Relaxed structures from a DFT study of the reaction Si (adatom) + Sb (top layer) → Si (top layer) + Sb (adatom) (incorporation of an adatom) on clean Si(001)-2×1, with its top layer of Sb

They can include metastable forms and reference structures, such as a clean host or a free molecule. Learned potentials proposed many of the starting structures, and made any amorphous part.

A slab (H32Sb16Si97), relaxed in r2SCAN+rVV10 with the first 64 atoms held:
145
Lattice="15.3748 0 0 0 15.3748 0 0 0 25" pbc="T T F"
H 1.922 0.789 6
H 5.766 0.789 6
H 9.609 0.789 6
H 13.453 0.789 6
H 1.922 3.055 6
H 5.766 3.055 6
H 9.609 3.055 6
H 13.453 3.055 6
H 1.922 4.633 6
H 5.766 4.633 6
H 9.609 4.633 6
H 13.453 4.633 6
H 1.922 6.899 6
H 5.766 6.899 6
H 9.609 6.899 6
H 13.453 6.899 6
H 1.922 8.476 6
H 5.766 8.476 6
H 9.609 8.476 6
H 13.453 8.476 6
H 1.922 10.742 6
H 5.766 10.742 6
H 9.609 10.742 6
H 13.453 10.742 6
H 1.922 12.32 6
H 5.766 12.32 6
H 9.609 12.32 6
H 13.453 12.32 6
H 1.922 14.586 6
H 5.766 14.586 6
H 9.609 14.586 6
H 13.453 14.586 6
Si 1.922 1.922 6.968
Si 5.766 1.922 6.968
Si 9.609 1.922 6.968
Si 13.453 1.922 6.968
Si 1.922 5.766 6.968
Si 5.766 5.766 6.968
Si 9.609 5.766 6.968
Si 13.453 5.766 6.968
Si 1.922 9.609 6.968
Si 5.766 9.609 6.968
Si 9.609 9.609 6.968
Si 13.453 9.609 6.968
Si 1.922 13.453 6.968
Si 5.766 13.453 6.968
Si 9.609 13.453 6.968
Si 13.453 13.453 6.968
Si 0 1.922 8.327
Si 3.844 1.922 8.327
Si 7.687 1.922 8.327
Si 11.531 1.922 8.327
Si 0 5.766 8.327
Si 3.844 5.766 8.327
Si 7.687 5.766 8.327
Si 11.531 5.766 8.327
Si 0 9.609 8.327
Si 3.844 9.609 8.327
Si 7.687 9.609 8.327
Si 11.531 9.609 8.327
Si 0 13.453 8.327
Si 3.844 13.453 8.327
Si 7.687 13.453 8.327
Si 11.531 13.453 8.327
Si 3.872 0.001 9.683
Si 7.658 0 9.684
Si 11.56 0 9.684
Si 15.347 0.001 9.683
Si 3.864 3.839 9.674
Si 7.669 3.846 9.69
Si 11.549 3.846 9.69
Si 15.354 3.839 9.674
Si 3.871 7.688 9.684
Si 7.659 7.689 9.687
Si 11.56 7.689 9.687
Si 15.348 7.688 9.683
Si 3.865 11.535 9.675
Si 7.672 11.526 9.693
Si 11.547 11.526 9.693
Si 15.354 11.535 9.675
Si 1.922 0.001 10.969
Si 1.921 3.845 10.969
Si 9.609 3.869 11.009
Si 1.922 7.687 10.972
Si 9.609 7.696 10.978
Si 1.922 11.53 10.97
Si 9.609 11.496 11.019
Si 9.609 15.372 10.968
Si 5.764 0.002 11.114
Si 13.454 0.002 11.114
Si 5.755 3.829 11.089
Si 13.463 3.829 11.09
Si 5.764 7.687 11.116
Si 13.455 7.686 11.115
Si 5.758 11.546 11.091
Si 13.461 11.546 11.091
Si 1.922 1.923 12.289
Si 9.609 1.922 12.296
Si 1.921 5.765 12.294
Si 9.609 5.81 12.34
Si 1.922 9.609 12.293
Si 9.61 13.449 12.296
Si 1.922 13.453 12.289
Si 9.61 9.563 12.379
Si 5.763 1.923 12.51
Si 13.456 1.923 12.51
Si 5.75 5.735 12.479
Si 13.468 5.736 12.48
Si 5.737 9.638 12.482
Si 13.482 9.638 12.481
Si 5.763 13.455 12.507
Si 13.457 13.455 12.507
Si 0.11 1.924 13.743
Si 3.734 1.924 13.743
Si 7.793 1.921 13.746
Si 11.425 1.922 13.745
Si 7.745 5.747 13.738
Si 11.473 5.748 13.739
Si 0.103 5.765 13.739
Si 3.74 5.764 13.738
Si 0.11 9.608 13.746
Si 3.734 9.608 13.747
Si 7.79 13.447 13.742
Si 11.43 13.449 13.742
Si 0.11 13.452 13.742
Si 3.734 13.452 13.742
Si 7.722 9.624 13.774
Si 11.497 9.624 13.773
Sb 0.446 0 15.424
Sb 3.398 0 15.424
Sb 0.446 3.846 15.425
Sb 3.397 3.846 15.425
Sb 8.137 3.845 15.432
Sb 11.082 3.845 15.432
Sb 7.385 7.65 15.421
Sb 0.431 7.684 15.426
Sb 3.412 7.683 15.426
Sb 11.822 7.652 15.423
Sb 0.447 11.531 15.427
Sb 3.398 11.531 15.427
Sb 8.134 15.37 15.428
Sb 11.085 15.371 15.427
Sb 8.15 11.542 15.473
Sb 11.075 11.544 15.471
Si 9.601 8.707 16.251

A slab (H32Sb16Si97), relaxed in r2SCAN+rVV10 with the first 64 atoms held:
145
Lattice="15.3748 0 0 0 15.3748 0 0 0 25" pbc="T T F"
H 1.922 0.789 6
H 5.766 0.789 6
H 9.609 0.789 6
H 13.453 0.789 6
H 1.922 3.055 6
H 5.766 3.055 6
H 9.609 3.055 6
H 13.453 3.055 6
H 1.922 4.633 6
H 5.766 4.633 6
H 9.609 4.633 6
H 13.453 4.633 6
H 1.922 6.899 6
H 5.766 6.899 6
H 9.609 6.899 6
H 13.453 6.899 6
H 1.922 8.476 6
H 5.766 8.476 6
H 9.609 8.476 6
H 13.453 8.476 6
H 1.922 10.742 6
H 5.766 10.742 6
H 9.609 10.742 6
H 13.453 10.742 6
H 1.922 12.32 6
H 5.766 12.32 6
H 9.609 12.32 6
H 13.453 12.32 6
H 1.922 14.586 6
H 5.766 14.586 6
H 9.609 14.586 6
H 13.453 14.586 6
Si 1.922 1.922 6.968
Si 5.766 1.922 6.968
Si 9.609 1.922 6.968
Si 13.453 1.922 6.968
Si 1.922 5.766 6.968
Si 5.766 5.766 6.968
Si 9.609 5.766 6.968
Si 13.453 5.766 6.968
Si 1.922 9.609 6.968
Si 5.766 9.609 6.968
Si 9.609 9.609 6.968
Si 13.453 9.609 6.968
Si 1.922 13.453 6.968
Si 5.766 13.453 6.968
Si 9.609 13.453 6.968
Si 13.453 13.453 6.968
Si 0 1.922 8.327
Si 3.844 1.922 8.327
Si 7.687 1.922 8.327
Si 11.531 1.922 8.327
Si 0 5.766 8.327
Si 3.844 5.766 8.327
Si 7.687 5.766 8.327
Si 11.531 5.766 8.327
Si 0 9.609 8.327
Si 3.844 9.609 8.327
Si 7.687 9.609 8.327
Si 11.531 9.609 8.327
Si 0 13.453 8.327
Si 3.844 13.453 8.327
Si 7.687 13.453 8.327
Si 11.531 13.453 8.327
Si 3.874 0 9.688
Si 7.661 0 9.687
Si 11.554 0.001 9.689
Si 15.345 0 9.686
Si 3.862 3.841 9.678
Si 7.672 3.837 9.671
Si 11.572 3.843 9.686
Si 15.334 3.846 9.692
Si 3.87 7.689 9.675
Si 7.667 7.688 9.677
Si 11.561 7.689 9.685
Si 15.343 7.688 9.689
Si 3.861 11.534 9.678
Si 7.671 11.537 9.671
Si 11.564 11.528 9.692
Si 15.335 11.526 9.695
Si 1.923 0.001 10.974
Si 9.605 0.001 10.984
Si 1.911 3.839 10.971
Si 9.622 3.829 10.957
Si 1.924 7.684 10.968
Si 9.613 7.686 10.968
Si 1.914 11.528 10.978
Si 9.612 11.531 10.972
Si 5.769 0.004 11.121
Si 13.451 0.001 11.118
Si 5.77 3.815 11.072
Si 5.765 7.688 11.087
Si 13.451 7.689 11.13
Si 5.77 11.565 11.07
Si 13.449 3.865 11.152
Si 13.446 11.512 11.151
Si 1.921 1.922 12.301
Si 9.606 1.928 12.306
Si 9.622 5.747 12.26
Si 1.913 5.764 12.289
Si 1.916 9.598 12.301
Si 9.599 9.61 12.29
Si 9.605 13.449 12.301
Si 1.92 13.452 12.297
Si 5.794 5.733 12.433
Si 5.792 9.65 12.431
Si 5.774 1.927 12.516
Si 13.449 1.923 12.523
Si 5.773 13.454 12.513
Si 13.447 13.454 12.523
Si 13.436 5.803 12.572
Si 13.431 9.577 12.573
Si 3.742 1.929 13.749
Si 3.786 5.665 13.655
Si 7.788 5.776 13.675
Si 7.762 9.603 13.718
Si 3.795 9.695 13.668
Si 0.107 13.456 13.75
Si 3.74 13.453 13.743
Si 0.107 1.928 13.753
Si 11.421 1.932 13.757
Si 7.794 1.961 13.769
Si 0.129 5.79 13.791
Si 11.372 5.802 13.791
Si 0.124 9.586 13.796
Si 11.366 9.57 13.803
Si 7.795 13.433 13.761
Si 11.417 13.449 13.756
Si 7.973 7.669 14.983
Sb 3.69 7.665 15.212
Sb 0.453 0.003 15.434
Sb 3.404 0.001 15.428
Sb 8.127 0.007 15.43
Sb 11.076 0.003 15.434
Sb 0.464 3.842 15.444
Sb 3.433 3.854 15.446
Sb 8.11 3.923 15.445
Sb 11.081 3.852 15.441
Sb 0.461 11.541 15.441
Sb 3.416 11.529 15.436
Sb 8.113 11.492 15.448
Sb 11.07 11.529 15.444
Sb 0.591 7.689 15.503
Sb 10.719 7.682 15.487
Sb 6.108 7.188 16.777

A slab (H32Sb16Si97), relaxed in r2SCAN+rVV10 with the first 64 atoms held:
145
Lattice="15.3748 0 0 0 15.3748 0 0 0 25" pbc="T T F"
H 1.922 0.789 6
H 5.766 0.789 6
H 9.609 0.789 6
H 13.453 0.789 6
H 1.922 3.055 6
H 5.766 3.055 6
H 9.609 3.055 6
H 13.453 3.055 6
H 1.922 4.633 6
H 5.766 4.633 6
H 9.609 4.633 6
H 13.453 4.633 6
H 1.922 6.899 6
H 5.766 6.899 6
H 9.609 6.899 6
H 13.453 6.899 6
H 1.922 8.476 6
H 5.766 8.476 6
H 9.609 8.476 6
H 13.453 8.476 6
H 1.922 10.742 6
H 5.766 10.742 6
H 9.609 10.742 6
H 13.453 10.742 6
H 1.922 12.32 6
H 5.766 12.32 6
H 9.609 12.32 6
H 13.453 12.32 6
H 1.922 14.586 6
H 5.766 14.586 6
H 9.609 14.586 6
H 13.453 14.586 6
Si 1.922 1.922 6.968
Si 5.766 1.922 6.968
Si 9.609 1.922 6.968
Si 13.453 1.922 6.968
Si 1.922 5.766 6.968
Si 5.766 5.766 6.968
Si 9.609 5.766 6.968
Si 13.453 5.766 6.968
Si 1.922 9.609 6.968
Si 5.766 9.609 6.968
Si 9.609 9.609 6.968
Si 13.453 9.609 6.968
Si 1.922 13.453 6.968
Si 5.766 13.453 6.968
Si 9.609 13.453 6.968
Si 13.453 13.453 6.968
Si 0 1.922 8.327
Si 3.844 1.922 8.327
Si 7.687 1.922 8.327
Si 11.531 1.922 8.327
Si 0 5.766 8.327
Si 3.844 5.766 8.327
Si 7.687 5.766 8.327
Si 11.531 5.766 8.327
Si 0 9.609 8.327
Si 3.844 9.609 8.327
Si 7.687 9.609 8.327
Si 11.531 9.609 8.327
Si 0 13.453 8.327
Si 3.844 13.453 8.327
Si 7.687 13.453 8.327
Si 11.531 13.453 8.327
Si 3.873 0 9.686
Si 7.659 0 9.686
Si 11.557 0 9.689
Si 15.345 0 9.685
Si 3.859 3.844 9.683
Si 7.664 3.839 9.673
Si 11.565 3.84 9.678
Si 15.35 3.851 9.699
Si 3.866 7.687 9.68
Si 7.663 7.687 9.677
Si 11.564 7.687 9.68
Si 15.347 7.687 9.691
Si 3.859 11.531 9.684
Si 7.664 11.536 9.673
Si 11.566 11.535 9.677
Si 15.349 11.525 9.697
Si 1.922 0.001 10.971
Si 9.605 0 10.979
Si 9.615 3.831 10.955
Si 1.924 3.868 11.004
Si 1.923 7.689 10.981
Si 9.615 7.687 10.959
Si 1.923 11.509 11.001
Si 9.616 11.546 10.953
Si 13.452 0.001 11.12
Si 5.765 3.822 11.083
Si 13.444 3.85 11.125
Si 5.763 7.688 11.093
Si 13.45 7.687 11.122
Si 13.445 11.525 11.124
Si 5.765 11.551 11.084
Si 5.768 15.373 11.12
Si 1.921 1.925 12.296
Si 9.607 1.925 12.298
Si 1.926 5.799 12.347
Si 9.617 5.751 12.261
Si 1.926 9.58 12.345
Si 9.619 9.626 12.256
Si 9.606 13.45 12.298
Si 1.921 13.451 12.295
Si 5.768 1.923 12.512
Si 13.452 1.925 12.519
Si 5.773 5.74 12.453
Si 13.432 5.773 12.53
Si 5.772 9.635 12.456
Si 13.432 9.603 12.529
Si 5.768 13.449 12.514
Si 13.452 13.451 12.518
Si 3.738 1.922 13.745
Si 3.803 5.751 13.747
Si 7.784 5.76 13.68
Si 3.799 9.624 13.747
Si 7.788 9.606 13.676
Si 0.109 13.449 13.749
Si 3.736 13.45 13.746
Si 11.42 13.449 13.749
Si 0.11 1.927 13.751
Si 7.793 1.937 13.755
Si 11.421 1.926 13.751
Si 0.08 5.791 13.78
Si 11.389 5.785 13.765
Si 0.08 9.584 13.778
Si 11.388 9.59 13.762
Si 7.793 13.427 13.757
Si 8.136 7.683 14.927
Sb 0.45 0 15.431
Sb 3.401 -0.001 15.429
Sb 11.08 -0.001 15.43
Sb 0.458 3.849 15.436
Sb 3.41 3.842 15.434
Sb 8.123 3.888 15.427
Sb 11.077 3.851 15.435
Sb 3.712 7.689 15.441
Sb 10.824 7.689 15.445
Sb 0.453 11.528 15.434
Sb 3.404 11.531 15.437
Sb 8.125 11.474 15.429
Sb 11.078 11.524 15.431
Sb 8.13 15.371 15.429
Sb 0.26 7.689 15.488
Sb 6.36 7.812 16.809

A slab (H32Sb16Si97), relaxed in r2SCAN+rVV10 with the first 64 atoms held:
145
Lattice="15.3748 0 0 0 15.3748 0 0 0 25" pbc="T T F"
H 1.922 0.789 6
H 5.766 0.789 6
H 9.609 0.789 6
H 13.453 0.789 6
H 1.922 3.055 6
H 5.766 3.055 6
H 9.609 3.055 6
H 13.453 3.055 6
H 1.922 4.633 6
H 5.766 4.633 6
H 9.609 4.633 6
H 13.453 4.633 6
H 1.922 6.899 6
H 5.766 6.899 6
H 9.609 6.899 6
H 13.453 6.899 6
H 1.922 8.476 6
H 5.766 8.476 6
H 9.609 8.476 6
H 13.453 8.476 6
H 1.922 10.742 6
H 5.766 10.742 6
H 9.609 10.742 6
H 13.453 10.742 6
H 1.922 12.32 6
H 5.766 12.32 6
H 9.609 12.32 6
H 13.453 12.32 6
H 1.922 14.586 6
H 5.766 14.586 6
H 9.609 14.586 6
H 13.453 14.586 6
Si 1.922 1.922 6.968
Si 5.766 1.922 6.968
Si 9.609 1.922 6.968
Si 13.453 1.922 6.968
Si 1.922 5.766 6.968
Si 5.766 5.766 6.968
Si 9.609 5.766 6.968
Si 13.453 5.766 6.968
Si 1.922 9.609 6.968
Si 5.766 9.609 6.968
Si 9.609 9.609 6.968
Si 13.453 9.609 6.968
Si 1.922 13.453 6.968
Si 5.766 13.453 6.968
Si 9.609 13.453 6.968
Si 13.453 13.453 6.968
Si 0 1.922 8.327
Si 3.844 1.922 8.327
Si 7.687 1.922 8.327
Si 11.531 1.922 8.327
Si 0 5.766 8.327
Si 3.844 5.766 8.327
Si 7.687 5.766 8.327
Si 11.531 5.766 8.327
Si 0 9.609 8.327
Si 3.844 9.609 8.327
Si 7.687 9.609 8.327
Si 11.531 9.609 8.327
Si 0 13.453 8.327
Si 3.844 13.453 8.327
Si 7.687 13.453 8.327
Si 11.531 13.453 8.327
Si 3.868 0 9.687
Si 7.658 0.002 9.691
Si 11.545 0.004 9.698
Si 15.342 0.001 9.685
Si 3.864 3.84 9.676
Si 7.66 3.839 9.674
Si 11.58 3.833 9.67
Si 15.351 3.845 9.687
Si 3.866 7.692 9.676
Si 7.665 7.69 9.679
Si 11.578 7.698 9.671
Si 15.354 7.688 9.685
Si 3.87 11.53 9.689
Si 7.654 11.531 9.688
Si 11.546 11.527 9.696
Si 15.341 11.529 9.688
Si 9.626 3.814 10.928
Si 9.632 7.716 10.941
Si 1.917 0.001 10.973
Si 9.593 0.006 11.006
Si 1.925 3.851 10.978
Si 1.927 7.685 10.976
Si 1.919 11.525 10.975
Si 9.592 11.52 10.993
Si 13.447 0.001 11.12
Si 5.76 3.839 11.09
Si 13.458 3.849 11.12
Si 5.759 7.7 11.091
Si 13.462 7.692 11.113
Si 5.765 11.525 11.125
Si 13.445 11.525 11.123
Si 5.764 15.367 11.122
Si 9.704 5.754 12.17
Si 1.911 1.925 12.294
Si 9.592 1.948 12.334
Si 1.951 5.769 12.309
Si 1.917 9.603 12.302
Si 9.579 9.598 12.331
Si 9.597 13.447 12.313
Si 1.915 13.451 12.292
Si 5.73 1.929 12.508
Si 13.45 1.926 12.518
Si 5.759 5.768 12.451
Si 13.476 5.777 12.515
Si 5.762 9.6 12.525
Si 13.444 9.603 12.527
Si 5.759 13.447 12.526
Si 13.447 13.451 12.518
Si 7.852 5.852 13.519
Si 0.129 5.775 13.749
Si 11.438 5.789 13.723
Si 3.725 13.449 13.749
Si 0.104 13.451 13.747
Si 0.103 1.929 13.753
Si 3.716 1.927 13.757
Si 7.739 1.898 13.772
Si 11.426 1.933 13.77
Si 3.78 5.767 13.758
Si 7.76 9.533 13.817
Si 0.103 9.598 13.755
Si 3.734 9.597 13.754
Si 11.41 9.589 13.762
Si 7.785 13.427 13.771
Si 11.419 13.447 13.756
Si 8.245 7.563 15.019
Sb 8.192 4.021 15.267
Sb 0.438 0 15.43
Sb 11.082 0 15.44
Sb 0.455 3.853 15.432
Sb 3.424 3.854 15.445
Sb 11.14 3.884 15.442
Sb 0.459 7.685 15.442
Sb 10.919 7.67 15.426
Sb 0.441 11.528 15.43
Sb 3.391 11.526 15.431
Sb 11.092 11.519 15.439
Sb 3.388 15.372 15.433
Sb 3.449 7.674 15.452
Sb 8.139 11.495 15.466
Sb 8.13 15.366 15.464
Sb 6.921 6.151 16.745

A slab (H32Sb16Si97), relaxed in r2SCAN+rVV10 with the first 64 atoms held:
145
Lattice="15.3748 0 0 0 15.3748 0 0 0 25" pbc="T T F"
H 1.922 0.789 6
H 5.766 0.789 6
H 9.609 0.789 6
H 13.453 0.789 6
H 1.922 3.055 6
H 5.766 3.055 6
H 9.609 3.055 6
H 13.453 3.055 6
H 1.922 4.633 6
H 5.766 4.633 6
H 9.609 4.633 6
H 13.453 4.633 6
H 1.922 6.899 6
H 5.766 6.899 6
H 9.609 6.899 6
H 13.453 6.899 6
H 1.922 8.476 6
H 5.766 8.476 6
H 9.609 8.476 6
H 13.453 8.476 6
H 1.922 10.742 6
H 5.766 10.742 6
H 9.609 10.742 6
H 13.453 10.742 6
H 1.922 12.32 6
H 5.766 12.32 6
H 9.609 12.32 6
H 13.453 12.32 6
H 1.922 14.586 6
H 5.766 14.586 6
H 9.609 14.586 6
H 13.453 14.586 6
Si 1.922 1.922 6.968
Si 5.766 1.922 6.968
Si 9.609 1.922 6.968
Si 13.453 1.922 6.968
Si 1.922 5.766 6.968
Si 5.766 5.766 6.968
Si 9.609 5.766 6.968
Si 13.453 5.766 6.968
Si 1.922 9.609 6.968
Si 5.766 9.609 6.968
Si 9.609 9.609 6.968
Si 13.453 9.609 6.968
Si 1.922 13.453 6.968
Si 5.766 13.453 6.968
Si 9.609 13.453 6.968
Si 13.453 13.453 6.968
Si 0 1.922 8.327
Si 3.844 1.922 8.327
Si 7.687 1.922 8.327
Si 11.531 1.922 8.327
Si 0 5.766 8.327
Si 3.844 5.766 8.327
Si 7.687 5.766 8.327
Si 11.531 5.766 8.327
Si 0 9.609 8.327
Si 3.844 9.609 8.327
Si 7.687 9.609 8.327
Si 11.531 9.609 8.327
Si 0 13.453 8.327
Si 3.844 13.453 8.327
Si 7.687 13.453 8.327
Si 11.531 13.453 8.327
Si 3.868 0 9.687
Si 15.342 -0.001 9.685
Si 3.87 3.845 9.689
Si 7.654 3.844 9.688
Si 11.546 3.847 9.696
Si 15.341 3.845 9.688
Si 3.866 7.682 9.676
Si 7.665 7.685 9.679
Si 11.578 7.677 9.671
Si 15.354 7.687 9.685
Si 3.864 11.535 9.676
Si 7.66 11.536 9.674
Si 11.581 11.542 9.67
Si 15.351 11.53 9.687
Si 7.657 15.372 9.691
Si 11.546 15.37 9.698
Si 9.632 7.659 10.941
Si 9.626 11.56 10.929
Si 1.917 -0.001 10.974
Si 1.918 3.85 10.974
Si 9.592 3.855 10.993
Si 1.927 7.69 10.977
Si 1.925 11.524 10.978
Si 9.593 15.369 11.005
Si 5.764 0.008 11.122
Si 13.447 -0.001 11.119
Si 13.444 3.849 11.123
Si 5.765 3.85 11.125
Si 5.759 7.675 11.091
Si 13.462 7.682 11.112
Si 5.76 11.536 11.09
Si 13.459 11.525 11.12
Si 9.704 9.62 12.171
Si 1.915 1.924 12.292
Si 9.598 1.928 12.312
Si 1.917 5.771 12.302
Si 9.578 5.777 12.331
Si 1.951 9.606 12.309
Si 1.912 13.45 12.294
Si 9.593 13.428 12.333
Si 5.759 1.929 12.525
Si 13.448 1.923 12.517
Si 5.762 5.775 12.525
Si 13.444 5.771 12.526
Si 5.759 9.607 12.452
Si 13.476 9.598 12.515
Si 5.73 13.446 12.508
Si 13.451 13.449 12.517
Si 7.852 9.524 13.521
Si 0.104 1.924 13.747
Si 3.725 1.927 13.749
Si 0.129 9.599 13.749
Si 11.439 9.585 13.723
Si 7.785 1.948 13.771
Si 11.419 1.928 13.756
Si 0.103 5.777 13.755
Si 3.733 5.777 13.753
Si 7.76 5.843 13.817
Si 11.41 5.786 13.762
Si 3.779 9.608 13.759
Si 0.103 13.445 13.753
Si 3.716 13.446 13.757
Si 11.427 13.441 13.769
Si 7.739 13.479 13.771
Si 8.246 7.812 15.021
Sb 8.198 11.357 15.265
Sb 0.439 0 15.429
Sb 3.389 0.003 15.432
Sb 11.085 0 15.44
Sb 0.439 3.847 15.43
Sb 3.389 3.849 15.432
Sb 11.09 3.856 15.439
Sb 0.461 7.689 15.442
Sb 10.921 7.704 15.426
Sb 0.452 11.522 15.432
Sb 3.423 11.521 15.447
Sb 11.143 11.491 15.442
Sb 8.132 0.01 15.465
Sb 8.137 3.88 15.466
Sb 3.448 7.699 15.451
Sb 6.931 9.229 16.748

A slab (H32Sb16Si97), relaxed in r2SCAN+rVV10 with the first 64 atoms held:
145
Lattice="15.3748 0 0 0 15.3748 0 0 0 25" pbc="T T F"
H 1.922 0.789 6
H 5.766 0.789 6
H 9.609 0.789 6
H 13.453 0.789 6
H 1.922 3.055 6
H 5.766 3.055 6
H 9.609 3.055 6
H 13.453 3.055 6
H 1.922 4.633 6
H 5.766 4.633 6
H 9.609 4.633 6
H 13.453 4.633 6
H 1.922 6.899 6
H 5.766 6.899 6
H 9.609 6.899 6
H 13.453 6.899 6
H 1.922 8.476 6
H 5.766 8.476 6
H 9.609 8.476 6
H 13.453 8.476 6
H 1.922 10.742 6
H 5.766 10.742 6
H 9.609 10.742 6
H 13.453 10.742 6
H 1.922 12.32 6
H 5.766 12.32 6
H 9.609 12.32 6
H 13.453 12.32 6
H 1.922 14.586 6
H 5.766 14.586 6
H 9.609 14.586 6
H 13.453 14.586 6
Si 1.922 1.922 6.968
Si 5.766 1.922 6.968
Si 9.609 1.922 6.968
Si 13.453 1.922 6.968
Si 1.922 5.766 6.968
Si 5.766 5.766 6.968
Si 9.609 5.766 6.968
Si 13.453 5.766 6.968
Si 1.922 9.609 6.968
Si 5.766 9.609 6.968
Si 9.609 9.609 6.968
Si 13.453 9.609 6.968
Si 1.922 13.453 6.968
Si 5.766 13.453 6.968
Si 9.609 13.453 6.968
Si 13.453 13.453 6.968
Si 0 1.922 8.327
Si 3.844 1.922 8.327
Si 7.687 1.922 8.327
Si 11.531 1.922 8.327
Si 0 5.766 8.327
Si 3.844 5.766 8.327
Si 7.687 5.766 8.327
Si 11.531 5.766 8.327
Si 0 9.609 8.327
Si 3.844 9.609 8.327
Si 7.687 9.609 8.327
Si 11.531 9.609 8.327
Si 0 13.453 8.327
Si 3.844 13.453 8.327
Si 7.687 13.453 8.327
Si 11.531 13.453 8.327
Si 7.667 0.003 9.697
Si 11.535 0.005 9.704
Si 15.333 0.004 9.69
Si 3.867 3.839 9.675
Si 7.656 3.84 9.675
Si 11.582 3.834 9.667
Si 15.357 3.839 9.675
Si 3.856 7.702 9.662
Si 7.673 7.688 9.687
Si 11.546 7.688 9.69
Si 15.36 7.694 9.668
Si 3.893 11.524 9.702
Si 7.656 11.53 9.693
Si 11.542 11.524 9.701
Si 15.358 11.537 9.675
Si 3.863 15.371 9.681
Si 9.627 3.795 10.923
Si 1.913 0.005 10.97
Si 9.595 0.018 11.037
Si 1.924 3.845 10.969
Si 9.608 7.648 11.017
Si 1.924 7.693 10.968
Si 1.93 11.537 10.969
Si 9.583 11.502 11.01
Si 13.434 0.022 11.126
Si 5.757 3.833 11.096
Si 13.471 3.841 11.098
Si 5.747 7.738 11.06
Si 13.469 7.715 11.073
Si 13.466 11.562 11.093
Si 5.758 15.351 11.103
Si 5.791 11.504 11.163
Si 1.903 1.927 12.294
Si 9.651 5.658 12.276
Si 1.935 5.77 12.287
Si 1.94 9.615 12.288
Si 9.6 13.44 12.321
Si 1.922 13.458 12.291
Si 9.589 1.971 12.368
Si 5.727 5.821 12.386
Si 13.517 5.792 12.434
Si 9.579 9.566 12.364
Si 5.741 1.895 12.489
Si 13.418 1.945 12.537
Si 13.5 9.642 12.463
Si 5.77 13.444 12.534
Si 13.452 13.471 12.515
Si 5.816 9.567 12.589
Si 7.73 5.731 13.583
Si 0.084 1.935 13.743
Si 3.723 1.925 13.737
Si 0.119 5.771 13.727
Si 3.759 5.778 13.722
Si 11.536 5.772 13.662
Si 0.126 9.618 13.735
Si 11.488 9.698 13.674
Si 0.109 13.464 13.745
Si 7.723 1.927 13.787
Si 11.403 2.033 13.834
Si 3.745 9.606 13.752
Si 7.795 13.414 13.787
Si 3.731 13.457 13.75
Si 11.426 13.493 13.759
Si 7.827 9.443 13.96
Si 8.587 7.373 15.019
Sb 7.04 3.929 15.292
Sb 11.191 7.737 15.27
Sb 0.438 0.013 15.427
Sb 3.39 0.01 15.429
Sb 11.078 0.044 15.45
Sb 0.402 3.859 15.415
Sb 3.402 3.858 15.414
Sb 0.443 7.69 15.415
Sb 3.392 7.681 15.423
Sb 0.446 11.536 15.424
Sb 3.396 11.533 15.43
Sb 11.138 11.551 15.433
Sb 11.566 4.039 15.522
Sb 8.188 11.495 15.507
Sb 8.132 15.371 15.461
Sb 9.073 5.281 16.774
